Relaxed structures from a DFT study of the reaction O-H* + InEt3 → O-InEt2* + C2H6 (first ligand exchange) on hydroxylated rutile SnO2(110), with 4.7 terminal OH and 4.7 bridging OH per nm²

They can include metastable forms and reference structures, such as a clean host or a free molecule. Learned potentials proposed many of the starting structures, and made any amorphous part.

A slab (C4H33InO108Sn48), relaxed in r2SCAN+rVV10 with the first 90 atoms held:
194
Lattice="11.7086 0 0 4.0184 10.9974 0 0 0 32.5" pbc="T T F"
H 0.828 0.143 6.004
H 3.453 1.976 6.006
H 6.062 3.806 6
H 8.692 5.643 6.003
H 11.317 7.475 6.007
H 13.927 9.304 6.001
O 2.922 1.295 6.444
O 5.537 3.125 6.444
O 8.164 4.962 6.444
O 10.786 6.794 6.445
O 13.402 8.622 6.445
O 4.319 10.459 6.444
H 6.565 1.755 6.693
H 9.187 3.588 6.692
H 11.807 5.422 6.694
H 2.718 7.256 6.695
H 5.341 9.089 6.694
H 7.963 10.921 6.693
O 7.095 1.01 7.107
O 9.716 2.843 7.107
O 12.337 4.676 7.109
O 3.249 6.51 7.108
O 5.871 8.343 7.108
O 8.492 10.176 7.108
O 9.669 0.12 8.24
O 12.29 1.953 8.241
O 3.202 3.786 8.242
O 5.824 5.619 8.24
O 8.445 7.452 8.241
O 11.066 9.284 8.242
Sn 2.659 1.777 8.392
Sn 5.279 3.61 8.392
Sn 7.901 5.443 8.391
Sn 10.522 7.275 8.392
Sn 13.143 9.109 8.392
Sn 4.056 10.942 8.392
Sn 8.5 1.793 8.464
Sn 11.122 3.626 8.466
Sn 2.034 5.459 8.466
Sn 4.655 7.292 8.465
Sn 7.277 9.125 8.466
Sn 9.898 10.958 8.466
O 4.719 1.633 8.638
O 7.339 3.466 8.635
O 9.961 5.299 8.638
O 12.582 7.132 8.639
O 3.494 8.965 8.635
O 6.116 10.798 8.637
O 7.262 0.776 9.745
O 9.883 2.609 9.745
O 12.504 4.442 9.746
O 3.417 6.274 9.745
O 6.038 8.107 9.745
O 8.659 9.94 9.746
O 11.658 0.071 10.449
O 2.571 1.904 10.45
O 5.192 3.738 10.449
O 7.813 5.571 10.449
O 10.434 7.403 10.45
O 13.055 9.236 10.45
Sn 1.314 0.911 11.747
O 5.114 1.058 11.712
Sn 3.936 2.744 11.747
O 7.735 2.891 11.712
Sn 6.556 4.577 11.747
O 10.356 4.724 11.713
Sn 9.178 6.41 11.747
O 12.977 6.557 11.713
Sn 11.799 8.243 11.747
O 3.89 8.39 11.713
Sn 14.42 10.076 11.748
O 6.511 10.223 11.714
Sn 7.173 0.905 11.802
Sn 9.794 2.737 11.802
Sn 12.415 4.57 11.802
Sn 3.328 6.403 11.802
Sn 5.949 8.236 11.802
Sn 8.57 10.069 11.803
O 9.226 0.759 11.857
O 11.847 2.592 11.857
O 2.76 4.425 11.858
O 5.381 6.258 11.858
O 8.002 8.091 11.858
O 10.623 9.924 11.857
O 2.657 1.782 13.054
O 5.278 3.615 13.054
O 7.899 5.448 13.054
O 10.52 7.281 13.055
O 13.141 9.114 13.055
O 4.054 10.947 13.054
O 7.122 0.977 13.845
O 9.741 2.811 13.846
O 12.368 4.646 13.846
O 5.902 8.302 13.849
O 8.521 10.134 13.847
O 3.283 6.469 13.851
O 9.641 0.166 15.038
O 12.26 1.997 15.033
O 5.798 5.663 15.049
Sn 5.843 0.014 15.146
Sn 11.696 0.017 15.1
Sn 2.601 1.85 15.105
Sn 5.229 3.683 15.097
Sn 11.088 3.677 15.144
O 3.174 3.831 15.059
Sn 7.851 5.516 15.101
Sn 10.471 7.352 15.099
O 8.417 7.495 15.05
Sn 13.098 9.185 15.104
O 11.043 9.33 15.056
O 4.661 1.698 15.191
Sn 8.467 1.845 15.156
O 7.289 3.53 15.184
O 9.91 5.364 15.192
Sn 13.71 5.515 15.16
O 12.53 7.198 15.187
Sn 4.625 7.345 15.159
O 3.446 9.027 15.181
Sn 7.237 9.174 15.158
O 6.066 10.86 15.179
O 7.201 0.858 16.444
O 12.447 4.511 16.444
O 8.605 10.017 16.444
O 9.836 2.69 16.452
O 3.363 6.371 16.462
O 5.976 8.193 16.468
O 11.614 0.129 17.143
O 5.147 3.807 17.15
O 2.497 1.952 17.164
O 7.765 5.636 17.159
O 10.384 7.472 17.157
O 13.046 9.299 17.161
O 12.915 6.612 18.23
O 5.067 1.118 18.262
O 7.694 2.969 18.264
O 10.315 4.787 18.31
O 6.475 10.278 18.301
Sn 3.896 2.782 18.41
Sn 6.517 4.624 18.44
Sn 9.147 6.452 18.432
Sn 11.778 8.294 18.418
O 3.875 8.454 18.387
Sn 1.253 0.935 18.468
Sn 7.117 0.981 18.5
Sn 9.743 2.797 18.509
Sn 12.374 4.642 18.496
Sn 3.281 6.469 18.519
Sn 5.908 8.305 18.544
Sn 8.531 10.13 18.491
Sn 14.403 10.141 18.471
O 9.172 0.799 18.627
O 2.739 4.454 18.623
O 7.985 8.121 18.64
O 10.602 9.961 18.639
O 11.819 2.651 18.696
O 5.358 6.299 18.667
O 2.695 1.743 19.789
O 5.294 3.562 19.782
O 7.924 5.413 19.802
O 10.542 7.261 19.796
O 13.164 9.055 19.792
O 4.025 10.967 19.777
H 3.21 1 20.204
H 5.811 2.805 20.194
H 8.427 4.67 20.231
H 13.693 8.285 20.177
H 11.041 6.553 20.268
O 2.894 6.881 20.445
O 6.756 1.383 20.452
O 9.312 3.131 20.468
O 12.232 5.131 20.468
O 8.202 10.491 20.459
O 5.916 8.658 20.585
H 13.943 6.234 20.751
H 6.815 8.988 20.771
H 7.58 1.695 20.858
H 9.031 10.743 20.892
H 10.099 3.16 21.022
H 12.284 4.376 21.064
H 12.42 2.269 21.408
In 4.597 10.076 21.689
H 2.678 0.847 22.226
H 13.946 8.71 22.182
C 0.861 2.025 22.465
C 1.668 0.731 22.614
H 4.069 7.036 22.739
C 14.801 8.977 22.798
H 11.581 1.94 22.927
H 1.366 2.876 22.937
C 3.696 7.748 23.476
H 14.441 9.695 23.543
H 1.766 0.471 23.671
H 2.953 7.231 24.092
H 4.527 8.012 24.136
